Relaxed point defects in Al2Zn3S6 (C2)

Each is one defect in a periodic cell, named by the atoms that it adds and removes. Nearby atoms may have rearranged, and its site needn't be the most stable one. Unless it was free, the lattice is the bulk crystal's, which may come from another functional.

One S vacancy (Al10S29Zn15, charge +2), relaxed in r2SCAN:
54
Lattice="-2.7081 7.8347 5.3212 2.7081 7.8347 -5.3212 -10.7423 0 -5.3466" pbc="T T T"
Zn -8.136 5.369 -8.052
Al -8.057 10.415 -8.094
S -9.417 3.849 -6.741
S -9.377 9.144 -6.739
S -4.008 9.096 -6.677
S -6.771 11.716 -6.706
S -6.815 6.495 -6.536
Al -7.712 8.227 -5.642
Zn -8.054 2.467 -5.364
Zn -5.292 5.296 -5.276
Al -2.676 7.81 -5.314
Zn -5.285 10.429 -5.276
Zn -8.093 13.195 -5.315
S -9.438 1.244 -3.971
S -6.686 3.842 -3.971
S -4.056 6.665 -3.976
S 1.304 6.662 -4.014
S -6.736 14.479 -4.018
S -1.302 3.879 -3.935
S -6.701 9.114 -3.911
S -1.372 9.086 -3.938
S -9.402 11.758 -3.945
S -3.987 11.792 -3.93
Al -5.346 2.486 -2.675
Zn -2.678 5.37 -2.708
Al -8.086 10.434 -2.651
Al -2.68 10.404 -2.667
Zn -5.38 13.243 -2.65
Zn -7.741 4.997 -2.31
S -1.319 1.261 -1.376
S -4.045 3.892 -1.42
S -12.075 6.657 -1.364
S -6.672 6.676 -1.369
S -1.28 6.679 -1.382
S -9.381 9.054 -1.437
S -3.998 9.106 -1.386
S -6.731 11.742 -1.385
S -1.358 11.76 -1.396
S -4.017 14.489 -1.317
Zn -0.381 4.954 -0.35
Zn -2.753 2.493 -0.026
Zn -5.339 5.324 -0.02
Al -8.08 7.811 -0.015
Al -2.687 7.821 -0.034
Zn -5.368 10.373 -0.001
Zn -0.041 10.447 0.022
Zn -2.716 13.146 -0.008
Al -0.017 15.642 -0.017
S -4.051 6.662 1.288
S -1.327 9.045 1.338
S -6.74 9.063 1.341
S -1.398 3.914 1.377
Al -2.689 10.314 2.609
Zn -2.741 5.429 2.677

One S vacancy (Al10S29Zn15, charge -2), loosely relaxed in r2SCAN:
54
Lattice="-2.7081 7.8347 5.3212 2.7081 7.8347 -5.3212 -10.7423 0 -5.3466" pbc="T T T"
Al -8.02 7.9 -10.504
Zn -8.052 5.356 -7.974
Al -8.183 10.728 -7.59
S -3.955 9.042 -6.764
S -9.431 3.891 -6.692
S -6.701 6.625 -6.633
S -9.432 8.992 -6.641
Zn -5.39 10.929 -5.932
Zn -8.064 12.648 -5.875
Zn -5.335 5.304 -5.356
Al -2.671 7.813 -5.379
Zn -8.073 2.525 -5.254
Zn -10.726 10.343 -5.295
Zn -10.723 5.313 -5.207
Al -8.048 7.783 -5.243
S -6.73 14.169 -4.351
S -6.728 9.335 -4.202
S -6.597 3.858 -4
S -4.004 6.629 -4.028
S -1.357 9.074 -3.986
S -3.937 11.722 -3.979
S -1.315 3.867 -3.93
S -9.246 6.429 -3.866
S 1.31 6.636 -3.948
S -9.436 11.736 -3.924
S -9.565 1.487 -3.792
Zn -5.36 13.184 -2.795
Al -5.346 2.477 -2.718
Zn -2.665 5.369 -2.655
Al -8.058 10.394 -2.735
Al -2.645 10.405 -2.697
Zn -7.976 4.939 -2.269
S -4.062 3.893 -1.431
S -6.604 6.695 -1.446
S -9.367 9.111 -1.389
S -3.961 9.117 -1.386
S -6.712 11.733 -1.444
S -1.336 11.729 -1.371
S -4.027 14.413 -1.354
S -1.317 1.267 -1.297
S -1.313 6.602 -1.262
S -12.115 6.708 -1.22
Al -8.065 7.723 -0.117
Zn -2.707 2.599 0.009
Zn -5.397 5.351 -0.029
Al -2.692 7.821 0.003
Zn -5.404 10.362 -0.037
Zn -2.669 13.141 -0.003
S -4.073 6.667 1.311
S -6.755 9.015 1.296
S -1.445 3.962 1.416
S -1.405 9.08 1.4
Zn -2.7 5.485 2.721
Al -2.709 10.368 2.709

One S vacancy (Al10S29Zn15, charge +1, atomic moments summing to 0.3 μB), relaxed in r2SCAN:
54
Lattice="-2.7081 7.8347 5.3212 2.7081 7.8347 -5.3212 -10.7423 0 -5.3466" pbc="T T T"
Zn -8.045 5.409 -8.022
Al -8.046 10.348 -8.008
S -9.391 3.888 -6.741
S -9.367 9.088 -6.69
S -3.985 9.095 -6.706
S -6.723 6.629 -6.617
Zn -8.06 2.485 -5.359
Zn -5.333 5.339 -5.339
Al -8.083 7.8 -5.287
Al -2.668 7.815 -5.335
Zn -5.352 10.374 -5.331
Zn -8.084 13.183 -5.32
S -9.429 1.237 -3.972
S -6.69 3.876 -3.986
S -4.04 6.657 -4.001
S 1.33 6.65 -4.01
S -6.746 9.104 -3.964
S -1.359 9.098 -3.964
S -4.003 11.749 -3.962
S -9.397 11.751 -3.952
S -6.72 14.471 -4.022
S -1.293 3.886 -3.943
Al -5.352 2.523 -2.681
Zn -2.666 5.374 -2.709
Al -8.06 10.406 -2.683
Al -2.68 10.397 -2.683
Zn -5.362 13.214 -2.67
Zn -7.856 5.158 -2.474
S -1.307 1.261 -1.376
S -9.461 3.91 -1.409
S -4.039 3.911 -1.42
S -12.072 6.655 -1.367
S -6.676 6.682 -1.366
S -9.383 9.069 -1.432
S -3.993 9.109 -1.38
S -6.74 11.748 -1.4
S -1.367 11.751 -1.402
S -1.291 6.665 -1.346
S -4.01 14.48 -1.333
Zn -0.248 5.056 -0.218
Zn -2.712 2.529 -0.027
Zn -5.366 5.315 -0.021
Al -8.083 7.82 -0.025
Al -2.686 7.835 -0.014
Zn -5.377 10.394 -0.017
Zn -0.004 10.413 -0.019
Zn -2.696 13.156 -0.008
Al -0.004 15.643 -0.012
S -4.054 6.65 1.287
S -6.751 9.087 1.332
S -1.357 3.898 1.412
S -1.339 9.079 1.35
Al -2.684 10.35 2.634
Zn -2.733 5.413 2.674

One S vacancy (Al10S29Zn15, charge -1, atomic moments summing to 0.5 μB), loosely relaxed in r2SCAN:
54
Lattice="-2.7081 7.8347 5.3212 2.7081 7.8347 -5.3212 -10.7423 0 -5.3466" pbc="T T T"
Al -7.986 7.859 -10.547
Zn -8.028 5.372 -7.997
Al -8.055 10.645 -7.699
S -9.399 3.891 -6.724
S -9.37 9.052 -6.668
S -4.005 9.1 -6.732
S -6.691 6.631 -6.631
Zn -5.488 10.804 -5.776
Zn -7.966 12.755 -5.75
Zn -8.041 2.529 -5.305
Zn -10.718 5.314 -5.279
Zn -5.362 5.308 -5.323
Al -8.04 7.788 -5.258
Al -2.709 7.835 -5.347
Zn -10.735 10.371 -5.34
S -6.756 14.239 -4.267
S -6.699 9.281 -4.145
S -4.026 6.627 -4.002
S 1.331 6.637 -3.976
S -1.367 9.091 -3.977
S -9.394 11.743 -3.972
S -3.996 11.734 -3.994
S -6.659 3.87 -3.939
S -1.314 3.878 -3.93
S -9.293 6.464 -3.901
S -9.485 1.429 -3.842
Al -5.353 2.49 -2.696
Al -8.049 10.397 -2.729
Al -2.696 10.393 -2.706
Zn -5.378 13.199 -2.749
Zn -2.665 5.368 -2.649
Zn -8.11 4.996 -2.341
S -4.037 3.873 -1.412
S -6.686 6.605 -1.409
S -9.36 9.099 -1.412
S -3.996 9.103 -1.379
S -6.734 11.739 -1.418
S -1.375 11.732 -1.401
S -1.281 1.256 -1.308
S -12.08 6.646 -1.27
S -1.306 6.626 -1.289
S -4.06 14.453 -1.334
Al -8.079 7.745 -0.085
Zn -2.663 2.577 0.027
Zn -5.373 5.32 -0.027
Al -2.689 7.823 -0.004
Zn -5.404 10.372 -0.018
Zn -2.691 13.155 -0.009
S -4.066 6.653 1.304
S -6.766 9.028 1.314
S -1.364 3.948 1.435
S -1.381 9.092 1.372
Zn -2.705 5.441 2.694
Al -2.693 10.371 2.685

One S vacancy (Al10S29Zn15, charge -3, atomic moments summing to 0.5 μB), loosely relaxed in r2SCAN:
54
Lattice="-2.7081 7.8347 5.3212 2.7081 7.8347 -5.3212 -10.7423 0 -5.3466" pbc="T T T"
Al -8.01 7.896 -10.57
Zn -8.061 5.38 -7.951
Al -7.984 10.636 -7.398
S -3.928 9.033 -6.796
S -9.441 3.9 -6.69
S -6.724 6.651 -6.597
S -9.462 8.979 -6.615
Zn -5.647 10.805 -6.226
Zn -8.038 12.724 -5.897
Al -2.653 7.829 -5.398
Zn -8.07 2.5 -5.264
Zn -5.349 5.313 -5.345
Zn -10.706 10.368 -5.281
Zn -10.742 5.281 -5.178
Al -8.083 7.807 -5.205
S -6.727 14.232 -4.296
S -6.751 9.281 -4.106
S -6.604 3.876 -3.999
S -3.98 6.638 -4.039
S 1.322 6.638 -3.982
S -1.35 9.079 -3.981
S -3.98 11.689 -4.017
S -9.53 1.405 -3.881
S -1.308 3.889 -3.94
S -9.279 6.444 -3.864
S -9.45 11.76 -3.883
Zn -5.351 13.164 -2.809
Al -5.342 2.503 -2.722
Al -8.077 10.391 -2.717
Al -2.663 10.423 -2.723
Zn -2.67 5.37 -2.646
Zn -8.033 5.027 -2.238
S -4.05 3.893 -1.417
S -6.584 6.734 -1.415
S -9.364 9.107 -1.373
S -3.947 9.117 -1.389
S -6.724 11.746 -1.437
S -1.33 11.713 -1.387
S -4.019 14.405 -1.359
S -1.348 1.283 -1.319
S -12.135 6.72 -1.294
S -1.316 6.593 -1.247
Al -8.053 7.746 -0.085
Zn -5.389 10.382 -0.061
Zn -5.425 5.326 -0.021
Al -2.695 7.818 0.012
Zn -2.648 13.135 -0.028
Zn -2.661 2.629 0.061
S -4.062 6.634 1.307
S -6.726 9.055 1.294
S -1.42 9.104 1.397
S -1.345 3.891 1.493
Zn -2.661 5.42 2.677
Al -2.721 10.383 2.713

One Zn vacancy (Al10S30Zn14, charge -2), relaxed in r2SCAN:
54
Lattice="-2.7081 7.8347 5.3212 2.7081 7.8347 -5.3212 -10.7423 0 -5.3466" pbc="T T T"
Zn -7.972 5.315 -8.073
Al -8.062 10.326 -7.985
S -9.417 3.905 -6.749
S -6.686 6.605 -6.655
S -9.347 9.132 -6.704
S -3.983 9.097 -6.69
Zn -8.064 2.546 -5.391
Al -8.078 7.87 -5.417
Zn -5.352 5.309 -5.347
Al -2.676 7.811 -5.316
Zn -5.394 10.4 -5.344
Zn -8.103 13.086 -5.306
S -9.394 6.638 -4.056
S -9.422 1.264 -4.018
S -6.684 3.884 -3.962
S -4.038 6.623 -4
S 1.346 6.616 -4.003
S -6.726 9.085 -3.98
S -1.395 9.109 -3.958
S -9.378 11.694 -3.985
S -4.02 11.73 -3.956
S -6.712 14.457 -4.047
S -1.32 3.904 -3.917
Al -5.371 2.535 -2.678
Zn -8.07 5.375 -2.709
Al -8.067 10.426 -2.74
Zn -5.372 13.209 -2.673
Zn -2.669 5.369 -2.642
Al -2.672 10.428 -2.62
S -9.418 3.904 -1.442
S -4.056 3.881 -1.392
S -6.702 6.63 -1.352
S -9.344 9.109 -1.399
S -4.013 9.09 -1.373
S -6.723 11.726 -1.397
S -1.364 11.701 -1.378
S -1.323 1.264 -1.332
S -12.083 6.609 -1.349
S -1.351 6.642 -1.299
S -4.029 14.458 -1.304
Zn -2.674 2.551 0.042
Zn -5.388 5.309 -0.011
Zn 0.002 5.319 -0.01
Al -8.068 7.813 -0.037
Zn -5.349 10.4 -0.008
Zn -2.63 13.091 -0.047
Al 0.002 15.617 -0.005
Al -2.661 7.877 0.064
S -4.054 6.606 1.295
S -6.757 9.095 1.34
S -1.314 3.909 1.392
S -1.394 9.139 1.358
Al -2.683 10.328 2.635
Zn -2.763 5.317 2.71

One Zn vacancy (Al10S30Zn14, charge -1, atomic moments summing to 0.6 μB), relaxed in r2SCAN:
54
Lattice="-2.7081 7.8347 5.3212 2.7081 7.8347 -5.3212 -10.7423 0 -5.3466" pbc="T T T"
Zn -7.956 5.301 -8.067
Al -8.041 10.347 -8.001
S -9.414 3.905 -6.758
S -6.672 6.597 -6.664
S -9.35 9.107 -6.719
S -3.985 9.098 -6.696
Zn -8.052 2.558 -5.39
Al -8.052 7.833 -5.404
Zn -5.339 5.299 -5.339
Al -2.677 7.824 -5.313
Zn -5.383 10.393 -5.346
Zn -8.092 13.103 -5.317
S -9.397 6.639 -4.059
S -6.721 14.467 -4.054
S -9.404 1.271 -4.008
S -6.687 3.888 -3.963
S -4.036 6.63 -3.998
S 1.385 6.626 -4.004
S -6.73 9.081 -3.991
S -9.381 11.686 -4.017
S -1.315 3.911 -3.919
S -1.383 9.112 -3.947
S -4.024 11.729 -3.947
Al -5.371 2.538 -2.679
Zn -8.067 5.374 -2.708
Al -8.069 10.42 -2.744
Zn -5.377 13.219 -2.674
Zn -2.677 5.375 -2.64
Al -2.672 10.425 -2.616
S -9.422 3.907 -1.434
S -4.058 3.889 -1.392
S -12.119 6.631 -1.364
S -6.705 6.633 -1.356
S -9.355 9.11 -1.405
S -4.006 9.088 -1.362
S -6.722 11.722 -1.409
S -1.338 1.272 -1.345
S -1.337 6.643 -1.3
S -1.363 11.684 -1.333
S -4.026 14.468 -1.3
Zn -2.689 2.563 0.036
Zn -5.404 5.303 -0.015
Zn 0.005 5.311 -0.009
Al -8.065 7.821 -0.039
Al -2.688 7.831 0.046
Zn -5.357 10.398 -0.006
Zn -2.649 13.112 -0.035
S -4.063 6.59 1.31
S -6.754 9.098 1.342
S -1.318 3.905 1.396
S -1.389 9.082 1.389
Al -2.7 10.349 2.648
Zn -2.779 5.287 2.712
Al -2.705 7.843 5.313

One Al vacancy (Al9S30Zn15, charge -3), loosely relaxed in r2SCAN:
54
Lattice="-2.7081 7.8347 5.3212 2.7081 7.8347 -5.3212 -10.7423 0 -5.3466" pbc="T T T"
Zn -8.041 5.391 -8.001
S -9.426 3.926 -6.748
S -9.371 9.058 -6.68
S -3.983 9.11 -6.676
S -6.75 11.689 -6.74
S -6.705 6.637 -6.629
Al -8.149 7.856 -5.36
Zn -10.635 10.29 -5.367
Zn -5.461 10.46 -5.385
Zn -7.97 13.098 -5.444
Zn -8.156 2.456 -5.322
Zn -5.409 5.312 -5.324
Al -2.671 7.835 -5.331
S -9.416 1.223 -4.003
S -6.705 3.887 -3.961
S -9.395 6.584 -3.999
S -4.027 6.625 -4.025
S 1.362 6.633 -4.032
S -6.736 9.093 -3.959
S -1.365 9.109 -3.98
S -6.715 14.474 -4.024
S -1.315 3.914 -3.939
S -3.981 11.727 -3.932
S -9.367 11.759 -3.939
Al -5.405 2.55 -2.69
Al -8.05 10.395 -2.707
Al -2.647 10.393 -2.655
Zn -5.357 13.214 -2.703
Zn -8.151 5.285 -2.578
Zn -2.69 5.377 -2.641
S -1.317 1.247 -1.381
S -4.07 3.89 -1.418
S -12.101 6.584 -1.365
S -9.339 9.12 -1.386
S -3.992 9.109 -1.364
S -1.337 11.722 -1.389
S -6.732 11.753 -1.409
S -6.696 6.636 -1.346
S -1.339 6.649 -1.323
S -4.023 14.457 -1.313
Zn -2.595 2.618 0.035
Zn -5.381 5.314 -0.022
Al -8.07 7.805 -0.032
Al -2.691 7.811 0.012
Al -13.348 7.852 -0.002
Zn -5.377 10.412 -0.017
Zn -2.634 13.141 -0.023
Zn -0.077 5.276 0.093
S -4.072 6.637 1.313
S -6.762 9.112 1.335
S -1.316 3.871 1.38
S -1.42 9.125 1.367
Zn -2.609 5.306 2.551
Al -2.712 10.392 2.691

One interstitial S atom (Al10S31Zn15, charge -2), relaxed in r2SCAN:
56
Lattice="-2.7081 7.8347 5.3212 2.7081 7.8347 -5.3212 -10.7423 0 -5.3466" pbc="T T T"
Al -8.108 7.954 -10.516
Zn -8.11 5.313 -7.97
Al -7.841 10.385 -7.927
S -9.507 3.808 -6.889
S -6.701 6.607 -6.678
S -9.269 9.128 -6.735
S -4.064 9.128 -6.678
Zn -8.182 2.581 -5.468
Zn -5.313 5.305 -5.386
Al -8.037 7.809 -5.357
Al -2.624 7.917 -5.374
Zn -10.67 10.389 -5.368
Zn -8.129 13.205 -5.342
Zn -5.358 10.4 -5.238
S -6.857 3.974 -4.086
S -9.441 6.646 -4.096
S -3.998 6.684 -4.099
S -1.334 9.287 -4.058
S -6.765 9.089 -3.958
S -9.372 11.769 -3.971
S -6.777 14.456 -4.02
S -9.279 1.23 -3.896
S 1.314 6.645 -3.946
S -4.047 11.782 -3.903
Al -5.623 2.572 -2.822
Zn -8.112 5.414 -2.721
Zn -2.678 5.376 -2.733
Al -8.068 10.418 -2.676
Al -2.657 10.433 -2.681
Zn -5.436 13.217 -2.61
S -4.254 3.9 -1.717
S -3.925 9.044 -1.541
S -9.478 9.104 -1.498
S -6.758 6.692 -1.37
S -1.281 6.658 -1.429
S -6.725 11.681 -1.38
S -3.999 14.524 -1.369
S -9.35 3.963 -1.291
S -12.18 6.781 -1.265
S -1.37 11.752 -1.321
S -1.296 1.667 -0.883
Zn -5.551 5.219 -0.149
Zn 0.033 5.269 -0.134
Al -8.236 7.804 -0.109
Al -2.688 7.746 0.036
Zn -2.734 13.193 0.031
Zn -2.822 3.188 0.181
Zn -5.127 9.985 0.209
S -3.508 5.486 0.768
S -7.096 9.143 1.218
S -1.195 9.062 1.27
S -4.023 11.73 1.339
S -1.008 4.009 1.625
S -4.184 8.25 1.632
Al -2.936 9.988 2.462
Zn -2.624 5.332 2.834

One interstitial S atom (Al10S31Zn15, charge -1, atomic moments summing to 0.6 μB), relaxed in r2SCAN:
56
Lattice="-2.7081 7.8347 5.3212 2.7081 7.8347 -5.3212 -10.7423 0 -5.3466" pbc="T T T"
Al -8.001 7.837 -10.558
Zn -8.072 5.327 -7.995
Al -7.938 10.361 -8.033
S -9.461 3.854 -6.852
S -9.298 9.102 -6.774
S -6.689 6.608 -6.684
S -4.056 9.103 -6.69
Zn -8.106 2.576 -5.458
Zn -5.322 5.301 -5.382
Al -8.054 7.796 -5.376
Al -2.68 7.859 -5.357
Zn -10.632 10.418 -5.418
Zn -8.085 13.167 -5.383
Zn -5.406 10.382 -5.307
S -9.448 6.614 -4.106
S -6.779 3.937 -4.044
S -1.293 3.999 -3.964
S 1.345 6.644 -3.979
S -4.034 6.658 -4.049
S -6.773 9.077 -3.98
S -1.398 9.175 -3.979
S -9.347 11.774 -3.983
S -6.767 14.441 -4.044
S -9.282 1.233 -3.942
S -4.071 11.723 -3.911
Al -5.535 2.528 -2.775
Zn -8.114 5.372 -2.752
Zn -2.659 5.444 -2.651
Al -8.058 10.406 -2.689
Al -2.72 10.383 -2.629
Zn -5.431 13.21 -2.627
S -4.158 3.854 -1.595
S -9.466 9.092 -1.515
S -9.413 3.917 -1.397
S -6.773 6.643 -1.398
S -12.132 6.697 -1.351
S -1.279 6.737 -1.38
S -3.974 9.045 -1.356
S -6.717 11.678 -1.374
S -1.396 11.739 -1.352
S -4.021 14.543 -1.383
S -1.17 1.6 -0.932
Zn -5.586 5.191 -0.137
Zn -0.019 5.299 -0.137
Al -8.223 7.786 -0.136
Zn -2.722 13.235 -0.015
Zn -2.862 2.86 0.112
Al -2.669 7.821 0.152
Zn -5.235 10.205 0.212
S -3.66 5.846 0.807
S -7.044 9.109 1.201
S -1.14 9.129 1.284
S -1.209 3.93 1.467
S -4.151 8.457 1.986
Al -2.762 10.214 2.461
Zn -2.703 5.32 2.77

One interstitial Zn atom (Al10S30Zn16, charge +2), loosely relaxed in r2SCAN:
56
Lattice="-2.7081 7.8347 5.3212 2.7081 7.8347 -5.3212 -10.7423 0 -5.3466" pbc="T T T"
Zn -8.024 5.368 -7.992
Al -8.048 10.367 -7.988
S -9.41 3.919 -6.711
S -6.682 6.651 -6.676
S -9.375 9.086 -6.704
S -3.982 9.088 -6.716
Zn -5.384 5.337 -5.352
Zn -5.393 10.369 -5.352
Zn -8.059 2.545 -5.336
Zn -10.726 5.345 -5.325
Al -8.05 7.808 -5.341
Al -2.71 7.861 -5.301
Zn -10.714 10.374 -5.33
Zn -8.053 13.136 -5.345
Al -10.698 15.59 -5.281
S -9.43 1.261 -3.974
S -6.693 3.909 -3.967
S -4.036 6.63 -4.027
S 1.324 6.641 -3.973
S -9.422 6.655 -4.005
S -6.731 9.085 -3.972
S -1.347 9.073 -3.953
S -9.378 11.733 -3.957
S -6.747 14.489 -4.017
S -1.317 3.906 -3.931
S -4.012 11.709 -3.941
Zn -8.075 5.367 -2.699
Zn -2.681 5.409 -2.671
Al -8.06 10.367 -2.694
Al -2.681 10.364 -2.667
Zn -5.437 13.148 -2.746
Al -5.414 2.598 -2.647
S -9.433 3.9 -1.409
S -4.045 3.914 -1.396
S -6.689 6.635 -1.358
S -9.387 9.101 -1.381
S -4.019 9.083 -1.377
S -6.752 11.743 -1.408
S -1.361 11.714 -1.387
S -1.298 1.3 -1.323
S -1.333 6.632 -1.309
S -12.069 6.656 -1.347
S -4.045 14.391 -1.296
Al -8.117 7.757 -0.081
Zn -5.332 10.462 -0.078
Zn -5.464 5.248 -0.05
Al -2.654 7.869 -0.033
Zn -2.744 2.612 0.064
Zn -2.613 13.084 0.052
S -4.018 6.556 1.284
S -6.77 9.139 1.307
S -1.324 3.904 1.387
S -1.38 9.091 1.385
Al -2.651 10.436 2.639
Zn -2.633 5.307 2.733
Zn -5.388 7.807 2.652

One interstitial Zn atom (Al10S30Zn16, charge +1, atomic moments summing to 0.3 μB), loosely relaxed in r2SCAN:
56
Lattice="-2.7081 7.8347 5.3212 2.7081 7.8347 -5.3212 -10.7423 0 -5.3466" pbc="T T T"
Zn -8.026 5.373 -7.98
Al -8.07 10.373 -8.001
S -9.387 3.909 -6.696
S -9.361 9.074 -6.693
S -4.156 9.097 -6.71
S -6.681 6.615 -6.63
Al -2.637 7.989 -5.457
Zn -8.004 2.57 -5.27
Zn -10.742 5.304 -5.304
Zn -5.365 5.326 -5.266
Al -8.054 7.787 -5.318
Zn -10.711 10.374 -5.343
Zn -5.475 10.374 -5.321
Zn -8.061 13.143 -5.349
Al -10.692 15.601 -5.288
S -3.938 6.695 -4.121
S -9.432 1.265 -3.965
S -9.4 6.595 -3.989
S 1.331 6.632 -3.988
S -9.387 11.742 -3.956
S -4.01 11.71 -3.973
S -6.732 14.488 -4.038
S -6.577 3.819 -3.876
S -1.321 3.889 -3.926
S -6.768 9.072 -3.927
S -1.349 9.087 -3.93
Zn -5.435 13.128 -2.766
Zn -8.013 5.289 -2.713
Zn -2.666 5.476 -2.706
Al -8.085 10.378 -2.674
Al -2.681 10.37 -2.675
Al -5.266 2.424 -2.457
S -9.466 3.909 -1.417
S -4.03 4.034 -1.401
S -6.697 6.632 -1.382
S -12.077 6.651 -1.355
S -9.426 9.106 -1.394
S -4.001 9.082 -1.386
S -1.354 11.711 -1.388
S -6.772 11.761 -1.415
S -1.259 1.311 -1.32
S -1.314 6.64 -1.285
S -4.039 14.323 -1.318
Al -8.118 7.767 -0.123
Zn -5.343 10.454 -0.122
Zn -2.848 2.574 -0.047
Zn -5.45 5.303 -0.043
Al -2.662 7.864 -0.02
Zn -2.621 13.06 0.051
S -6.765 9.136 1.207
S -4.052 6.615 1.33
S -1.369 3.873 1.369
S -1.372 9.101 1.376
Al -2.637 10.439 2.645
Zn -2.649 5.31 2.707
Zn -5.489 7.909 2.715

One interstitial Al atom (Al11S30Zn15, charge +3), loosely relaxed in r2SCAN:
56
Lattice="-2.7081 7.8347 5.3212 2.7081 7.8347 -5.3212 -10.7423 0 -5.3466" pbc="T T T"
Zn -8.051 5.25 -8.09
Al -8.026 10.289 -8.082
S -9.398 3.822 -6.778
S -9.334 9.008 -6.762
S -3.995 9.003 -6.76
S -6.635 6.501 -6.662
Zn -5.285 10.398 -5.452
Zn -8.104 2.43 -5.425
Al -5.396 5.156 -5.411
Al -8.094 7.704 -5.413
Al -2.617 7.799 -5.422
Zn -8.059 13.088 -5.405
Al -10.717 15.548 -5.383
S -4.033 6.447 -4.1
S -9.426 6.562 -4.067
S -6.723 14.384 -4.066
S -9.386 1.154 -4.007
S -6.642 3.833 -4.026
S 1.358 6.576 -4.007
S -1.368 8.989 -3.972
S -6.737 9.078 -4.049
S -9.377 11.651 -4.028
S -4.001 11.667 -3.974
Zn -8.134 5.243 -2.77
Al -5.331 2.435 -2.707
Zn -5.385 7.751 -2.685
Al -8.12 10.354 -2.699
Al -2.625 10.361 -2.732
Zn -5.324 13.197 -2.739
Zn -2.6 5.166 -2.603
S -9.428 3.818 -1.458
S -1.302 1.151 -1.401
S -4.041 3.778 -1.408
S -12.052 6.574 -1.403
S -1.311 6.565 -1.386
S -9.371 9.005 -1.442
S -3.977 9.058 -1.371
S -6.746 11.69 -1.408
S -1.347 11.664 -1.419
S -6.728 6.471 -1.34
S -3.999 14.382 -1.341
Zn -0.001 10.279 -0.067
Zn -2.636 2.421 -0.011
Zn -5.282 5.174 0.011
Zn -0.008 5.21 -0.049
Al -2.634 7.665 0.022
Al -8.105 7.776 -0.024
Zn -2.638 13.089 -0.02
Zn -5.379 10.347 0.052
S -1.33 3.818 1.345
S -4.063 6.562 1.307
S -6.727 8.986 1.316
S -1.364 9.011 1.316
S -3.984 11.656 1.351
Zn -2.671 5.294 2.64
Al -2.683 10.268 2.639

One interstitial Al atom (Al11S30Zn15, charge +2, atomic moments summing to 0.3 μB), loosely relaxed in r2SCAN:
56
Lattice="-2.7081 7.8347 5.3212 2.7081 7.8347 -5.3212 -10.7423 0 -5.3466" pbc="T T T"
Al -8.034 10.29 -8.064
Zn -8.01 5.301 -8.044
S -9.374 3.831 -6.763
S -6.655 6.631 -6.677
S -9.342 9.022 -6.731
S -4.003 8.985 -6.748
Al -5.569 4.935 -5.671
Zn -8.047 2.438 -5.423
Al -2.672 7.731 -5.412
Al -8.085 7.753 -5.353
Zn -5.343 10.343 -5.43
Zn -8.054 13.093 -5.404
Al -10.713 15.561 -5.372
S -4.127 6.349 -4.205
S -9.435 6.55 -4.06
S -6.683 14.355 -4.055
S -9.4 1.177 -4.009
S -6.669 3.814 -3.967
S 1.364 6.584 -4.006
S -1.392 8.958 -3.989
S -6.814 9.154 -3.955
S -3.974 11.65 -4.024
S -9.384 11.703 -4.04
Zn -8.129 5.243 -2.75
Zn -5.395 7.716 -2.785
Al -5.357 2.442 -2.681
Zn -2.642 5.205 -2.675
Al -2.636 10.341 -2.747
Zn -5.234 13.185 -2.75
Al -8.196 10.551 -2.499
S -1.288 1.16 -1.398
S -9.432 3.817 -1.444
S -4.007 3.766 -1.423
S -1.322 6.541 -1.398
S -12.055 6.585 -1.401
S -9.367 8.964 -1.426
S -3.974 9.003 -1.409
S -6.513 11.681 -1.407
S -1.371 11.66 -1.425
S -6.713 6.483 -1.338
S -3.964 14.423 -1.344
Zn -0.006 5.2 -0.054
Zn 0.006 10.324 -0.051
Zn -2.647 2.407 -0.005
Zn -5.261 5.153 -0.023
Al -2.63 7.658 0.004
Al -8.089 7.772 -0.012
Zn -2.635 13.103 -0.017
Zn -5.316 10.321 0.068
S -4.054 6.548 1.297
S -6.731 9.009 1.328
S -1.377 9.027 1.301
S -1.337 3.814 1.354
S -3.954 11.661 1.364
Zn -2.671 5.294 2.658
Al -2.661 10.289 2.663

S in place of one Zn atom (Al10S31Zn14, charge +2), loosely relaxed in r2SCAN:
55
Lattice="-2.7081 7.8347 5.3212 2.7081 7.8347 -5.3212 -10.7423 0 -5.3466" pbc="T T T"
S -8.038 5.477 -8.012
Al -8.046 10.457 -8.013
S -6.796 6.63 -6.818
S -9.408 9.126 -6.782
S -3.99 9.073 -6.709
S -9.576 3.777 -6.577
Zn -5.322 10.419 -5.365
Zn -7.925 13.161 -5.365
Al -10.607 0.076 -5.342
Zn -7.997 2.531 -5.347
Zn -5.251 5.166 -5.341
Al -2.671 7.819 -5.329
Al -8.184 7.919 -5.346
S -9.416 6.61 -4.074
S -4.103 6.641 -4.066
S -6.712 9.044 -4.057
S -9.21 11.615 -4.104
S -6.673 3.904 -3.985
S -6.698 14.484 -3.984
S -9.383 1.288 -3.912
S -1.354 3.865 -3.875
S -1.354 9.07 -3.945
S -3.983 11.734 -3.948
S 1.451 6.615 -3.841
Al -5.368 2.532 -2.677
Zn -8.008 5.412 -2.711
Zn -2.76 5.391 -2.662
Al -8 10.309 -2.682
Al -2.682 10.372 -2.665
Zn -5.288 13.232 -2.685
S -9.372 3.925 -1.453
S -6.686 11.712 -1.458
S -4.068 3.897 -1.394
S -1.356 6.65 -1.362
S -9.367 9.07 -1.401
S -4.013 9.098 -1.382
S -1.369 11.743 -1.369
S -1.341 1.193 -1.284
S -12.079 6.609 -1.291
S -6.682 6.657 -1.348
S -3.948 14.469 -1.266
Zn -2.73 2.572 0.019
Zn -5.38 5.326 -0.014
Zn -0.119 5.333 0.017
Al -8.045 7.811 -0.009
Al -2.711 7.817 -0.014
Zn -5.379 10.359 -0.004
Zn -0.043 10.373 -0.007
Zn -2.805 12.974 -0.01
S -4.076 6.659 1.32
S -1.395 3.93 1.42
S -6.744 9.09 1.365
S -1.383 9.08 1.372
Zn -2.743 5.422 2.679
Al -2.75 10.299 2.674
